Relaxed point defects in AgCuP4 (P21)

Each is one defect in a periodic cell, named by the atoms that it adds and removes. Nearby atoms may have rearranged, and its site needn't be the most stable one. Unless it was free, the lattice is the bulk crystal's, which may come from another functional.

P in place of one Ag atom (Ag11Cu12P49, charge +2), loosely relaxed in r2SCAN:
72
Lattice="0 9.8695 0 8.9451 0 7.0298 9.0042 0 -7.1041" pbc="T T T"
Ag 9.374 7.297 -6.002
P 9.351 2.439 -5.461
Cu 7.048 2.435 -4.93
Cu 7.001 7.508 -4.84
P 10.606 5.513 -4.73
P 10.473 0.613 -4.625
P 9.106 8.882 -3.885
P 9.435 3.894 -3.755
P 5.775 1.354 -3.32
P 11.999 1.471 -3.283
P 5.822 6.317 -3.278
P 11.951 6.436 -3.289
Cu 7.872 0.25 -2.373
Cu 13.828 0.167 -2.379
P 4.48 2.916 -2.413
Cu 7.899 5.13 -2.391
P 4.487 7.882 -2.416
P 10.517 7.933 -2.435
P 10.699 2.913 -2.254
Cu 13.912 5.085 -2.345
P 14.894 1.833 -1.292
P 8.974 1.885 -1.258
P 8.934 6.847 -1.305
P 14.957 6.76 -1.274
P 2.895 1.938 -1.211
P 2.93 6.89 -1.205
Ag 5.592 4.753 -1.109
Ag 5.567 9.691 -1.088
Ag 11.646 4.832 -1.006
Ag 11.574 9.66 -1.003
P 7.834 3.617 -0.563
P 13.743 8.446 -0.568
P 13.838 3.581 -0.506
P 1.867 3.75 -0.504
P 1.796 8.62 -0.469
P 7.8 8.572 -0.546
P 16.052 0.959 0.354
P 10.122 1.14 0.448
P 4.155 1.219 0.423
P 16.193 6.016 0.385
P 10.086 6.109 0.412
P 4.187 6.164 0.422
Ag 6.412 2.244 0.942
Ag 12.354 2.241 0.938
Ag 12.337 7.056 0.906
Ag 6.385 7.23 0.993
P 9.003 4.354 1.133
P 14.884 9.18 1.12
P 15.065 4.293 1.166
P 3.1 4.433 1.18
P 8.994 9.267 1.15
P 2.99 9.423 1.169
Cu 4.141 2.745 2.244
Cu 10.054 2.677 2.231
P 7.436 0.444 2.321
P 13.338 0.399 2.279
P 13.442 5.34 2.299
P 7.414 5.368 2.31
Cu 10.062 7.598 2.25
Cu 4.071 7.751 2.256
P 6.096 3.843 3.229
P 12.036 3.869 3.192
P 6.085 8.813 3.225
P 11.987 8.792 3.21
P 8.839 1.386 3.743
P 8.8 6.31 3.746
P 7.479 7.832 4.638
Cu 10.792 0.253 4.714
P 7.491 2.862 4.664
Cu 10.876 5.231 4.666
Ag 8.584 4.699 5.908
Ag 8.531 9.601 5.981

P in place of one Ag atom (Ag11Cu12P49, charge -2), loosely relaxed in r2SCAN:
72
Lattice="0 9.8695 0 8.9451 0 7.0298 9.0042 0 -7.1041" pbc="T T T"
P 9.728 2.932 -6.429
Ag 9.411 7.228 -6.039
Cu 7.351 2.694 -4.911
P 10.25 0.483 -4.789
Cu 7.095 7.63 -4.82
P 10.358 5.407 -4.641
P 9.052 8.77 -3.792
P 8.972 3.967 -3.676
P 6.024 1.386 -3.408
P 11.679 1.393 -3.338
P 5.942 6.342 -3.293
P 11.791 6.312 -3.229
P 4.679 2.848 -2.461
Cu 13.924 0.209 -2.357
P 10.433 2.952 -2.376
P 4.583 7.849 -2.415
Cu 7.849 0.213 -2.278
Cu 13.874 5.139 -2.339
P 10.473 7.846 -2.348
Cu 7.768 5.222 -2.202
P 3.115 1.77 -1.398
P 14.964 1.88 -1.251
P 14.92 6.84 -1.292
P 8.903 1.903 -1.19
P 3.026 6.827 -1.204
P 8.92 6.83 -1.159
Ag 11.563 9.758 -1.178
Ag 11.587 4.71 -1.028
Ag 5.592 9.575 -0.964
P 2.058 3.61 -0.88
Ag 5.506 4.622 -0.91
P 13.749 8.537 -0.556
P 13.852 3.616 -0.518
P 1.833 8.527 -0.496
P 7.78 3.634 -0.431
P 7.831 8.574 -0.424
P 4.131 1.11 0.436
P 16.222 1.097 0.396
P 10.162 1.167 0.441
P 16.154 6.128 0.356
P 4.072 6.023 0.503
P 10.138 6.072 0.484
Ag 12.378 2.311 1.012
Ag 12.382 7.147 1
Ag 6.233 7.297 1.042
Ag 6.301 2.295 1.069
P 15.123 4.348 1.104
P 14.997 9.274 1.076
P 2.553 4.036 1.226
P 8.992 4.365 1.23
P 2.926 9.314 1.222
P 9.058 9.316 1.219
Cu 3.865 7.533 2.249
P 13.484 0.453 2.272
Cu 3.927 2.573 2.252
Cu 10.055 2.676 2.27
P 7.401 5.428 2.349
P 13.541 5.364 2.29
Cu 10.074 7.602 2.293
P 7.478 0.5 2.36
P 6.051 3.884 3.215
P 12.199 3.871 3.157
P 12.158 8.76 3.156
P 6.14 8.852 3.22
P 8.845 1.432 3.795
P 8.822 6.343 3.777
Cu 10.915 5.244 4.585
Cu 10.933 0.105 4.668
P 7.476 2.959 4.653
P 7.5 7.884 4.659
Ag 8.624 9.697 5.945
Ag 8.604 4.759 5.975

P in place of one Ag atom (Ag11Cu12P49, charge +1, atomic moments summing to 0.6 μB), loosely relaxed in r2SCAN:
72
Lattice="0 9.8695 0 8.9451 0 7.0298 9.0042 0 -7.1041" pbc="T T T"
Ag 9.388 7.288 -6.005
P 9.293 2.417 -5.301
Cu 7.013 2.412 -4.956
Cu 7.003 7.519 -4.851
P 10.618 5.505 -4.724
P 10.436 0.633 -4.6
P 9.099 8.869 -3.873
P 9.458 3.92 -3.698
P 5.798 1.348 -3.326
P 11.994 1.462 -3.277
P 5.833 6.319 -3.289
P 11.969 6.448 -3.3
Cu 13.804 0.131 -2.384
P 4.502 2.914 -2.425
Cu 7.916 5.127 -2.372
Cu 13.906 5.082 -2.352
P 4.496 7.884 -2.425
P 10.515 7.92 -2.436
Cu 7.882 0.24 -2.35
P 10.72 2.91 -2.219
P 14.867 1.817 -1.328
P 8.935 6.846 -1.289
P 14.957 6.751 -1.28
P 8.978 1.886 -1.247
P 2.899 1.959 -1.231
P 2.934 6.901 -1.212
Ag 5.587 4.767 -1.118
Ag 5.563 9.701 -1.083
Ag 11.654 4.84 -0.984
Ag 11.559 9.649 -0.996
P 13.738 8.435 -0.576
P 7.826 3.615 -0.547
P 13.837 3.574 -0.525
P 1.878 3.768 -0.544
P 1.793 8.63 -0.475
P 7.797 8.569 -0.531
P 16.038 0.976 0.308
P 4.137 1.227 0.415
P 16.196 6.013 0.381
P 10.086 6.11 0.425
P 4.179 6.182 0.426
P 10.12 1.133 0.458
Ag 12.361 2.243 0.949
Ag 12.342 7.056 0.916
Ag 6.4 2.241 0.951
Ag 6.378 7.225 1.004
P 9.001 4.35 1.14
P 15.076 4.271 1.147
P 14.9 9.187 1.092
P 3.09 4.432 1.152
P 8.992 9.265 1.164
P 2.968 9.444 1.172
Cu 4.123 2.747 2.235
Cu 10.053 2.674 2.234
P 7.43 0.446 2.322
P 13.356 0.396 2.272
P 13.462 5.331 2.281
P 7.415 5.369 2.311
Cu 10.064 7.597 2.253
Cu 4.069 7.782 2.255
P 6.094 3.845 3.215
P 12.06 3.869 3.169
P 6.09 8.806 3.222
P 11.999 8.794 3.201
P 8.828 1.391 3.743
P 8.806 6.309 3.745
P 7.481 7.826 4.638
Cu 10.803 0.265 4.7
P 7.475 2.867 4.66
Cu 10.91 5.23 4.65
Ag 8.589 4.699 5.899
Ag 8.534 9.603 5.964

P in place of one Ag atom (Ag11Cu12P49, charge -1, atomic moments summing to 0.6 μB), relaxed in r2SCAN:
72
Lattice="0 9.8695 0 8.9451 0 7.0298 9.0042 0 -7.1041" pbc="T T T"
P 9.764 2.836 -6.401
Ag 9.409 7.225 -6.052
Cu 7.365 2.673 -4.909
P 10.294 0.499 -4.764
Cu 7.1 7.612 -4.823
P 10.339 5.401 -4.639
P 9.044 8.795 -3.804
P 8.968 3.959 -3.668
P 6.01 1.388 -3.39
P 11.718 1.408 -3.324
P 5.951 6.331 -3.288
P 11.781 6.31 -3.243
P 4.661 2.866 -2.463
Cu 13.915 0.202 -2.352
P 10.44 2.947 -2.369
P 4.595 7.839 -2.402
P 10.468 7.861 -2.366
Cu 7.847 0.218 -2.277
Cu 13.869 5.136 -2.339
Cu 7.768 5.22 -2.199
P 3.081 1.795 -1.397
P 14.921 6.833 -1.295
P 8.907 1.897 -1.183
P 14.961 1.871 -1.246
P 3.021 6.825 -1.203
P 8.915 6.839 -1.167
Ag 11.568 9.748 -1.158
Ag 11.586 4.713 -1.026
Ag 5.586 9.591 -0.968
P 2.027 3.65 -0.886
Ag 5.512 4.614 -0.9
P 13.848 3.612 -0.515
P 1.834 8.529 -0.5
P 13.757 8.529 -0.547
P 7.787 3.633 -0.43
P 7.822 8.573 -0.422
P 4.127 1.131 0.424
P 16.215 1.087 0.4
P 16.167 6.104 0.353
P 10.161 1.162 0.451
P 4.07 6.006 0.509
P 10.139 6.08 0.476
Ag 12.38 2.296 1.008
Ag 12.381 7.148 1.007
Ag 6.303 2.296 1.072
P 15.122 4.335 1.108
Ag 6.239 7.294 1.056
P 15 9.264 1.089
P 2.586 4.097 1.201
P 9 4.368 1.227
P 2.936 9.321 1.213
P 9.048 9.311 1.222
Cu 3.931 2.605 2.239
Cu 3.858 7.526 2.236
P 13.484 0.447 2.279
Cu 10.058 2.677 2.273
P 7.394 5.417 2.344
P 13.547 5.369 2.289
Cu 10.079 7.6 2.297
P 7.467 0.494 2.358
P 12.192 3.874 3.145
P 6.053 3.88 3.224
P 6.122 8.848 3.223
P 12.167 8.761 3.17
P 8.838 1.429 3.791
P 8.795 6.352 3.769
Cu 10.916 5.279 4.531
Cu 10.926 0.109 4.668
P 7.476 2.945 4.66
P 7.488 7.892 4.662
Ag 8.623 4.769 5.938
Ag 8.622 9.703 5.94

One Ag vacancy (Ag23Cu24P96, charge -1), relaxed in r2SCAN:
143
Lattice="-0.0591 0 14.1339 -8.9451 9.8695 -7.0298 -8.9451 -9.8695 -7.0298" pbc="T T T"
P -16.541 0.532 -11.765
P -15.101 1.402 -10.308
Cu -13.026 -4.715 -9.307
Cu -13.045 0.24 -9.33
Cu -13.04 5.171 -9.319
P -11.986 -3.032 -8.229
P -11.986 1.899 -8.234
Ag -15.342 -0.194 -8.069
P -13.117 -1.3 -7.49
P -13.106 3.635 -7.49
P -10.767 -3.771 -6.572
P -10.775 1.16 -6.568
P -10.772 6.101 -6.564
P -16.753 1.159 -6.54
Ag -14.512 -2.684 -5.964
Ag -8.54 -2.671 -5.99
Ag -14.521 2.267 -5.974
Ag -8.542 2.266 -5.996
Ag -8.542 7.195 -5.992
P -11.857 -5.523 -5.821
P -11.901 -0.574 -5.825
P -11.895 4.366 -5.823
Cu -10.687 -7.16 -4.777
P -7.526 -4.511 -4.67
Cu -10.855 -2.257 -4.741
P -7.488 0.457 -4.662
Cu -10.858 2.675 -4.739
P -7.488 5.391 -4.662
Cu -10.845 7.625 -4.735
P -13.447 -4.495 -4.647
P -13.474 0.456 -4.642
P -8.845 -1.056 -3.77
P -8.842 3.877 -3.769
P -8.847 8.82 -3.787
P -8.886 -5.99 -3.749
P -14.826 -1.058 -3.746
P -12.064 -3.527 -3.213
P -6.115 -3.542 -3.248
P -12.077 1.411 -3.214
P -6.084 1.414 -3.238
P -12.066 6.344 -3.218
P -6.088 6.348 -3.238
P -7.463 -6.939 -2.352
P -7.45 7.865 -2.359
P -13.422 -2.013 -2.324
P -7.446 -2.018 -2.347
Cu -10.078 0.213 -2.254
Cu -4.075 0.238 -2.273
P -13.444 2.917 -2.315
P -7.442 2.923 -2.342
Cu -10.081 5.144 -2.251
Cu -10.069 -4.707 -2.237
Cu -16.05 0.215 -2.227
P -9.027 -7.976 -1.168
P -9.022 -3.037 -1.156
P -3.04 -3.031 -1.198
P -9.018 1.888 -1.168
P -2.987 1.875 -1.159
P -9.017 6.827 -1.176
P -15.003 -3.038 -1.145
P -15.045 1.913 -1.13
Ag -12.375 -5.135 -0.974
Ag -6.396 -5.148 -1.017
Ag -12.38 -0.202 -0.985
Ag -6.382 -0.217 -1.019
Ag -12.386 4.716 -0.983
Ag -6.376 4.718 -1.007
P -4.129 3.614 -0.452
P -10.145 -6.237 -0.417
P -16.133 -1.311 -0.406
P -10.144 -1.302 -0.419
P -4.146 -1.291 -0.448
P -10.146 3.62 -0.426
P -10.144 8.558 -0.428
P -13.797 -3.761 0.527
P -7.803 -3.774 0.503
P -13.816 1.151 0.511
P -7.798 1.156 0.494
P -1.722 1.171 0.503
P -7.806 6.088 0.491
Ag -11.57 -2.656 1.104
Ag -5.57 -2.656 1.066
Ag -11.587 2.267 1.086
Ag -5.566 2.263 1.055
P -8.93 -5.508 1.247
P -8.929 -0.572 1.245
P -2.915 -0.546 1.203
P -8.934 4.357 1.239
P -8.93 9.291 1.236
P -14.975 -0.547 1.283
Cu -7.879 -7.195 2.321
Cu -7.88 -2.255 2.329
Cu -13.888 -2.224 2.345
Cu -13.91 2.665 2.334
Cu -7.874 2.677 2.319
Cu -7.876 7.608 2.317
P -10.509 -4.476 2.421
P -4.528 -4.48 2.391
P -10.507 0.468 2.412
P -4.491 0.473 2.389
P -10.512 5.394 2.41
P -11.856 -5.993 3.316
P -5.881 -5.994 3.279
P -11.865 -1.04 3.303
P -5.851 -1.047 3.279
P -11.872 3.884 3.301
P -5.866 3.875 3.285
P -9.105 -8.462 3.842
P -9.114 -3.517 3.848
P -9.11 1.419 3.84
P -3.081 1.447 3.786
P -9.114 6.346 3.838
P -10.451 -6.944 4.741
P -10.469 -2 4.727
P -4.468 -2.011 4.715
P -10.468 2.935 4.729
P -4.457 2.924 4.707
P -10.465 7.864 4.728
Cu -7.072 -4.75 4.828
Cu -7.088 0.207 4.8
Cu -1.131 0.216 4.766
Cu -7.094 5.143 4.799
P -6.051 -3.048 5.885
P -6.043 1.892 5.881
Ag -9.398 -5.124 6.049
Ag -3.423 -0.191 6.035
Ag -9.402 -0.201 6.058
Ag -9.406 4.734 6.063
P -7.177 -1.312 6.626
P -7.174 3.626 6.623
P -7.25 -6.276 6.657
P -4.864 -3.793 7.561
P -4.844 1.161 7.556
Ag -2.633 -2.669 8.112
Ag -2.616 2.272 8.13
P -6.021 -5.54 8.276
P -5.971 -0.577 8.295
P -5.969 4.366 8.293
Cu -4.948 -2.275 9.374
P -1.559 0.456 9.443
Cu -4.923 2.693 9.382
P -2.921 -1.052 10.335
Ag -0.461 -0.22 13.098
